Relaxed surfaces of MgCdSn2P4 (I-4)

Miller indices refer to the conventional cell with roughly a = 5.9 Å, c = 11.7 Å. A slab's termination, or an adsorbate's site, needn't be the most stable one. Unless it was free, the lattice is the bulk crystal's, which may come from another functional.

A (001) slab (6 Cd, 6 Mg, 24 P and 12 Sn atoms), relaxed in r2SCAN with the first 28 atoms held:
48
Lattice="5.916 0 0 0 11.8321 0 0 0 31.6958" pbc="T T F"
Mg 0 0 11.535
Sn 2.958 2.958 11.535
Mg 0 5.916 11.535
Sn 2.958 8.874 11.535
P 4.454 1.513 12.962
P 1.462 4.403 12.962
P 4.454 7.429 12.962
P 1.462 10.319 12.962
Cd 2.958 0 14.421
Sn 0 2.958 14.421
Cd 2.958 5.916 14.421
Sn 0 8.874 14.421
P 1.445 1.496 15.88
P 4.471 4.42 15.88
P 1.445 7.412 15.88
P 4.471 10.336 15.88
Sn 0 0 17.307
Mg 2.958 2.958 17.307
Sn 0 5.916 17.307
Mg 2.958 8.874 17.307
P 4.42 1.445 18.734
P 1.496 4.471 18.734
P 4.42 7.361 18.734
P 1.496 10.387 18.734
Sn 2.958 0 20.193
Cd 0 2.958 20.193
Sn 2.958 5.916 20.193
Cd 0 8.874 20.193
P 5.066 0.747 7.119
P 0.798 11.103 7.118
Sn 2.927 0.014 8.514
Sn 2.305 5.325 8.713
Cd 5.52 2.541 8.845
Cd 0.304 9.327 8.863
P 4.361 4.485 10.044
P 1.551 7.394 9.992
P 1.574 1.493 10.107
P 4.286 10.399 10.128
P 1.637 7.419 21.634
P 4.364 10.415 21.644
P 1.583 1.508 21.715
P 4.399 4.512 21.761
Sn 3.743 2.327 22.866
Mg 5.657 6.434 22.899
Mg 0.331 11.453 22.928
Sn 2.996 8.915 23.22
P 5.122 8.189 24.611
P 0.856 9.643 24.595

A (100) slab (4 Cd, 4 Mg, 16 P and 8 Sn atoms), relaxed in r2SCAN:
32
Lattice="5.916 0 0 0 11.5439 0 0 0 26.1779" pbc="T T F"
P 3.943 3.41 7.201
P 2.347 1.905 7.25
Sn 0.09 2.683 8.684
Sn 3.437 11.469 8.651
Mg 3.28 5.224 8.832
Cd 5.413 9.38 9.04
P 4.358 7.229 10.036
P 1.319 4.421 10.093
P 1.612 10.299 10.083
P 4.601 1.391 10.337
Cd 2.965 2.956 11.514
Sn 5.858 5.857 11.604
Sn 2.877 8.694 11.554
Mg 0.139 11.54 11.757
P 1.407 7.302 13.018
P 4.477 4.348 13.114
P 4.397 10.12 13.064
P 1.551 1.53 13.16
Mg 2.819 5.769 14.421
Sn 3.016 0.086 14.574
Sn 0.081 2.922 14.624
Cd 5.909 8.728 14.664
P 4.273 7.163 15.841
P 4.516 1.457 16.142
P 1.346 4.528 16.094
P 1.639 10.193 16.085
Cd 3.461 3.608 17.138
Mg 5.594 10.996 17.346
Sn 5.437 5.697 17.527
Sn 2.868 8.455 17.494
P 0.611 7.677 18.928
P 4.931 9.182 18.977

A (001) slab (3 Cd, 3 Mg, 12 P and 6 Sn atoms), relaxed in r2SCAN with the first 12 atoms held:
24
Lattice="5.916 0 0 0 5.916 0 0 0 30.2366" pbc="T T F"
P 1.445 1.496 11.503
P 4.471 4.42 11.503
Cd 2.958 0 12.962
Sn 0 2.958 12.962
P 4.454 1.513 14.421
P 1.462 4.403 14.421
Mg 0 0 15.848
Sn 2.958 2.958 15.848
P 1.513 1.462 17.275
P 4.403 4.454 17.275
Sn 2.958 0 18.734
Cd 0 2.958 18.734
Sn 2.528 0.547 7.049
Cd 0.508 2.62 7.817
P 4.403 1.392 8.596
P 1.675 4.645 8.662
Mg 3.013 2.963 10.067
Sn 5.91 5.881 10.081
P 4.366 1.419 20.204
P 1.55 4.497 20.204
Sn 0 0 21.643
Mg 2.958 2.958 21.693
P 0.764 2.227 22.88
P 5.151 3.689 22.881

A (110) slab (3 Cd, 3 Mg, 12 P and 6 Sn atoms), relaxed in r2SCAN with the first 8 atoms held:
24
Lattice="7.1285 0 0 -2.2186 6.7744 0 0 0 24.8866" pbc="T T F"
Cd 3.564 0 11.385
P 3.632 2.579 11.398
Sn -1.109 3.387 11.385
P -1.085 5.908 11.373
P 0.079 2.541 13.441
Mg 0 0 13.477
Sn 2.455 3.387 13.477
P 2.52 5.908 13.513
P 3.442 2.588 6.897
P -1.133 6.057 7.119
Cd 5.655 3.545 7.626
Sn 3.303 0.316 7.651
Mg 2.499 3.315 9.184
P 2.545 5.865 9.247
P 0.09 2.515 9.349
Sn 4.903 6.771 9.274
P 3.607 2.517 15.542
P -1.05 5.898 15.601
Sn 1.326 6.767 15.589
Cd -1.05 3.299 15.685
Sn 6.862 0.359 17.236
Mg 2.15 3.555 17.305
P 2.435 6.069 17.737
P -0.067 2.62 18.019

A (211) slab (4 Cd, 4 Mg, 16 P and 8 Sn atoms), relaxed in r2SCAN with the first 12 atoms held:
32
Lattice="7.1285 0 0 -0.2363 10.989 0 0 0 24.3471" pbc="T T F"
Cd 5.783 5.468 10.414
P 3.353 6.265 10.755
Mg 4.674 1.54 11.058
P 2.284 2.354 11.354
Sn 3.328 8.6 11.703
P 0.94 9.352 11.999
Sn 2.219 4.672 12.348
P 6.971 5.441 12.703
Cd 1.109 0.743 12.992
P 5.808 1.54 13.334
Mg 6.892 7.804 13.637
P 4.502 8.619 13.933
Sn 4.815 4.056 7.261
P 2.282 3.863 7.425
P 0.881 0.06 7.989
P 6.706 7.045 8.562
Cd 2.919 10.485 8.567
Mg 1.772 5.939 8.729
Sn 1.08 2.407 9.08
P 5.787 3.046 9.408
Sn -0.146 9.23 9.65
P 4.652 10.14 10.226
Sn 5.791 3.791 14.388
P 3.353 4.705 14.658
Sn 4.545 10.971 14.914
Cd 2.818 7.202 15.195
P 2.462 0.788 15.275
Mg 1.831 3.096 15.884
P 0.578 7.789 16.152
Sn 0.635 10.198 16.239
P 6.583 2.934 16.747
P 6.122 0.79 17.013

A (101) slab (6 Cd, 6 Mg, 24 P and 12 Sn atoms), relaxed in r2SCAN with the first 22 atoms held:
48
Lattice="7.1285 0 0 -2.2186 10.7653 0 0 0 30.1747" pbc="T T F"
Mg 4.674 1.12 11.805
Mg 0 6.502 11.805
P 3.54 3.3 12.455
P -1.134 8.683 12.455
Cd 1.109 2.745 13.121
Cd 3.564 8.128 13.121
P -0.079 4.932 13.802
P 2.376 10.314 13.802
Sn 4.674 4.371 14.437
Sn 0 9.753 14.437
P 1.042 1.113 15.118
P 3.497 6.495 15.118
Sn 5.783 0.614 15.753
Sn 1.109 5.996 15.753
P 4.609 2.756 16.374
P -0.065 8.139 16.374
Mg 2.219 2.239 17.07
Mg 4.674 7.622 17.07
P 1.085 4.42 17.72
P 3.54 9.802 17.72
Cd 5.783 3.865 18.386
Cd 1.109 9.247 18.386
P 6.392 0.965 7.485
Cd 4.011 1.723 8.308
P 2.499 3.797 8.326
Cd -0.736 7.563 8.392
P 4.476 9.723 8.475
Sn 2.042 8.535 9.026
Sn 0.184 2.973 9.052
P 6.016 5.281 9.676
P 1.142 10.693 9.991
Sn 3.558 4.846 10.393
Sn -1.262 10.371 10.595
P 2.446 7.022 11.065
P -0.113 1.746 11.213
P 2.062 0.663 18.93
P 4.735 6.118 19.099
Sn 6.897 0.098 19.697
Sn 2.387 5.441 19.69
P 1.195 7.57 20.35
P 5.476 2.09 20.501
Sn 2.927 1.639 21.04
Sn -1.126 6.861 21.254
Mg -0.319 3.91 21.618
P 2.188 3.959 21.746
P -1.917 9.409 21.801
Mg 1.982 9.27 21.98
P -0.173 10.538 22.72

A (103) slab (4 Cd, 4 Mg, 16 P and 8 Sn atoms), relaxed in r2SCAN with the first 12 atoms held:
32
Lattice="5.916 0 0 -2.958 10.586 0 0 0 26.8472" pbc="T T F"
Sn 2.958 3.815 11.222
P 1.462 5.804 11.63
Cd 2.958 7.868 12.028
P 1.445 9.917 12.436
Mg 0 1.335 12.835
P 4.454 3.381 13.206
Sn 0 5.388 13.641
P -1.445 7.409 14.067
Sn 0 9.441 14.448
P 1.462 0.844 14.856
Cd 2.958 2.908 15.254
P 1.445 4.958 15.662
P 1.451 6.656 7.427
Sn 2.251 4.266 7.62
P 4.285 0.058 8.231
Sn 2.611 8.522 8.5
Cd -0.305 2.06 9.059
P 4.33 4.272 9.137
Mg 0.021 6.204 9.541
P -1.377 8.279 10.015
Sn 0.018 10.362 10.392
P 1.509 1.774 10.811
Mg 3.022 6.847 16.17
P 1.598 8.988 16.41
Sn 0.082 0.478 16.954
P 4.547 2.465 17.265
Sn 0.016 4.583 17.744
Cd -0.057 9.483 18.161
P 3.824 5.981 18.43
Mg 2.608 2.332 18.868
P 1.186 0.233 19.19
P 2.197 4.799 19.282

A (102) slab (5 Cd, 5 Mg, 20 P and 10 Sn atoms), relaxed in r2SCAN with the first 8 atoms held:
40
Lattice="5.916 0 0 0 16.5305 0 0 0 22.7017" pbc="T T F"
P 1.496 3.993 11.321
Mg 2.958 1.913 11.357
Sn 2.958 6.046 11.357
P 1.513 8.111 11.38
Sn 2.958 10.179 11.357
P 1.462 12.209 11.369
Cd 2.958 14.311 11.357
P 1.445 16.401 11.356
P 1.337 8.271 6.878
P 1.193 4.093 7.007
P 1.45 12.317 7.051
P 1.357 16.365 7.132
Mg 2.53 6.134 7.548
Cd 2.571 2.092 7.62
Sn 2.563 10.16 7.67
Sn 2.624 14.349 7.797
Sn 0.051 4.056 9.182
Cd 0.083 8.114 9.192
P 4.472 1.99 9.319
P 4.415 6.065 9.272
P 4.433 10.215 9.302
Mg 0.033 12.237 9.253
P 4.554 14.356 9.309
Sn 0.004 16.49 9.264
P 4.494 1.855 13.395
P 4.444 6.023 13.417
P 4.457 10.145 13.403
Sn 5.905 16.271 13.431
Cd 0.057 3.962 13.472
Mg 0.054 8.099 13.521
Sn 0.06 12.178 13.533
P 4.458 14.235 13.453
Sn 2.616 1.866 14.978
Sn 2.558 6.031 15.04
Cd 2.507 10.092 15.1
Mg 2.568 14.168 15.13
P 1.328 16.38 15.57
P 1.207 12.177 15.705
P 1.463 3.893 15.762
P 1.306 7.924 15.774

A (114) slab (5 Cd, 5 Mg, 20 P and 10 Sn atoms), relaxed in r2SCAN with the first 12 atoms held:
40
Lattice="8.3665 0 0 4.1833 10.1644 0 0 0 26.2648" pbc="T T F"
Sn 6.275 6.638 11.948
Cd 10.458 6.638 11.948
P 10.446 9.218 11.941
P 6.287 9.159 11.982
P 4.147 2.356 13.13
P 8.403 2.376 13.116
Mg 4.183 9.999 13.136
Sn 8.367 9.999 13.136
Sn 2.092 3.195 14.324
Cd 6.275 3.195 14.324
P 6.263 5.775 14.317
P 10.47 5.715 14.358
P 6.282 4.511 7.712
P 8.369 8.791 7.946
P 4.097 8.536 8.145
P 10.401 4.951 8.319
Mg 8.125 6.244 8.294
Sn 4.389 6.032 8.547
P 6.352 2.817 9.09
Sn 10.308 8.966 9.397
Cd 6.324 9.078 9.397
P 2.147 3.342 9.585
Mg 4.452 3.133 10.741
Sn 8.209 3.365 10.757
P 8.339 5.863 10.808
P 4.213 5.635 11.014
Sn 4.194 6.628 15.431
Mg 8.35 6.539 15.511
P 4.094 9.147 15.487
P 8.463 9.094 15.484
Cd 6.287 10.095 16.373
P 6.415 2.232 16.796
P 2.058 2.454 16.75
Sn 10.449 9.816 16.961
Mg 4.299 3.392 17.385
P 4.28 5.9 17.88
P 8.237 5.78 18
Cd 10.388 7.132 18.18
Sn 8.383 3.09 18.316
Sn 6.368 7.401 18.301

A (121) slab (4 Cd, 4 Mg, 16 P and 8 Sn atoms), relaxed in r2SCAN with the first 12 atoms held:
32
Lattice="7.1285 0 0 0.2363 10.989 0 0 0 24.3394" pbc="T T F"
P 1.321 6.327 10.384
Cd 6.019 5.521 10.702
P 7.3 10.236 10.984
Mg 4.91 9.449 11.347
P 5.952 3.131 11.673
Sn 3.564 2.389 11.992
P 4.831 7.114 12.348
Sn 2.455 6.317 12.636
P 3.54 0.063 12.962
Cd 1.346 10.246 13.281
P 2.39 3.972 13.563
Mg 7.128 3.185 13.926
P 7.027 9.479 7.314
P 6.342 0.647 7.569
P 5.192 5.493 8.132
Sn 5.139 7.893 8.072
Cd 3.988 0.846 8.505
Mg 2.958 4.916 9.1
P 3.583 9.461 9.12
Sn 1.245 8.682 9.421
P 2.424 2.462 9.677
Sn 7.129 1.505 9.951
P 1.162 7.819 14.174
Sn 5.922 6.96 14.671
P 7.113 0.817 14.949
Sn 4.701 0.11 15.258
Cd 4.02 3.633 15.614
P 6.229 4.757 15.739
Mg 2.789 8.318 15.89
P 5.119 8.76 16.314
P 3.501 1.527 16.961
Sn 0.963 1.76 17.116

A (105) slab (5 Cd, 5 Mg, 20 P and 10 Sn atoms), relaxed in r2SCAN with the first 17 atoms held:
40
Lattice="5.916 0 0 -2.958 15.8765 0 0 0 26.4507" pbc="T T F"
Sn 2.958 1.441 10.954
P 1.445 12.681 11.232
Sn 0 8.002 11.492
P 1.462 3.306 11.758
Mg 2.958 14.562 12.029
P -1.445 9.894 12.319
Cd 2.958 5.246 12.567
P 4.454 0.614 12.808
Sn 0 11.806 13.105
P 1.445 7.17 13.382
Sn 0 2.49 13.642
P -1.496 13.671 13.909
Mg 2.958 9.051 14.18
P 4.471 4.383 14.47
Cd 0 15.611 14.718
P 1.496 10.979 14.959
Sn 0 6.295 15.255
Sn 2.296 2.754 7.337
P 1.386 5.088 7.781
Cd 0.327 0.965 8.66
P 4.232 2.417 9.006
Sn 2.558 6.648 9.216
Sn 0.635 13.976 9.177
P 1.256 8.778 9.404
Mg 0.025 4.179 9.784
P -1.354 15.276 10.166
P 4.481 6.088 10.66
Cd 2.602 10.453 10.712
P 1.436 1.747 15.508
Sn 3.008 12.892 15.867
P 3.755 7.546 16.134
Mg 2.929 3.664 16.406
P 1.563 14.767 16.607
P 2.225 6.163 16.743
Cd -0.139 11.073 16.781
Sn -0.057 0.926 17.425
P -1.858 12.178 18.037
Mg -0.394 14.269 18.112
P 3.67 2.089 18.332
P 2.121 0.731 18.949

A (312) slab (6 Cd, 6 Mg, 24 P and 12 Sn atoms), relaxed in r2SCAN with the first 16 atoms held:
48
Lattice="7.1285 0 0 -2.6912 15.9239 0 0 0 23.7539" pbc="T T F"
Mg 4.674 0.684 10.749
Cd 5.783 4.665 10.749
Sn -0.236 8.646 10.749
Sn 0.873 12.627 10.749
P 2.284 1.44 11.174
P 3.353 5.396 11.215
P 4.517 9.347 11.225
P -1.515 13.321 11.164
Sn 2.219 3.566 12.529
Sn 3.328 7.547 12.529
Mg 4.437 11.528 12.529
Cd -1.582 15.509 12.529
P 0.94 8.241 12.943
P 5.808 0.316 12.995
P -0.157 4.267 13.005
P 2.047 12.284 12.953
Sn 4.691 3.384 7.341
P 4.259 11.745 7.278
P 3.261 7.638 7.351
P 2.185 3.601 7.509
P -1.817 15.68 7.459
Sn 5.166 6.276 7.731
Mg -0.724 10.874 7.824
Cd 0.464 15.025 7.914
Cd 3.529 9.74 8.801
Sn 1.13 1.852 8.943
Mg 2.235 5.774 8.854
Sn 4.535 13.646 8.852
P 5.85 2.475 9.419
P -0.118 6.543 9.387
P 1.035 10.422 9.449
P 2.179 14.398 9.504
Cd 0.987 10.417 14.346
Sn 5.872 2.448 14.358
Mg -0.411 6.422 14.35
Sn 1.92 14.379 14.356
P 3.499 3.203 14.694
P -1.381 11.232 14.694
P 4.32 7.329 14.887
P -0.496 15.034 14.853
Sn 3.961 9.802 15.54
Mg 2.015 1.454 15.678
Cd 2.793 5.458 15.714
P 0.409 4.949 16.315
P 0.041 2.83 16.515
Sn -1.402 13.121 16.488
P 3.004 13.28 16.462
P 2.232 11.266 16.647

A (101) slab (6 Cd, 6 Mg, 24 P and 12 Sn atoms), relaxed in r2SCAN with the first 24 atoms held:
48
Lattice="7.1285 0 0 -2.2186 10.7653 0 0 0 30.8407" pbc="T T F"
Mg 4.674 1.12 11.805
Mg 0 6.502 11.805
P 3.54 3.3 12.455
P -1.134 8.683 12.455
Cd 1.109 2.745 13.121
Cd 3.564 8.128 13.121
P -0.079 4.932 13.802
P 2.376 10.314 13.802
Sn 4.674 4.371 14.437
Sn 0 9.753 14.437
P 1.042 1.113 15.118
P 3.497 6.495 15.118
Sn 5.783 0.614 15.753
Sn 1.109 5.996 15.753
P 4.609 2.756 16.374
P -0.065 8.139 16.374
Mg 2.219 2.239 17.07
Mg 4.674 7.622 17.07
P 1.085 4.42 17.72
P 3.54 9.802 17.72
Cd 5.783 3.865 18.386
Cd 1.109 9.247 18.386
P 2.139 0.669 19.067
P 4.594 6.051 19.067
P 6.349 1.312 7.577
P 4.669 10.072 8.23
Cd 3.959 1.896 8.266
P 2.447 3.891 8.406
Sn 0.151 3.139 9.26
Sn 2.778 8.931 9.594
P -1.041 5.359 9.661
P 1.166 10.755 9.875
Sn 3.756 4.804 10.384
Sn -1.204 10.317 10.542
P 2.466 6.953 11.046
P -0.067 1.65 11.26
Sn 6.911 0.065 19.693
Sn 2.257 5.49 19.72
P 5.66 2.179 20.41
P 0.974 7.585 20.37
Sn 3.225 1.79 21.102
Sn -1.312 6.705 21.194
P 4.585 9.014 21.578
Mg -0.21 3.897 21.698
P 2.275 4.043 21.795
Mg 2.116 9.155 21.961
Cd -0.863 10.218 22.834
P 3.508 0.418 23.215
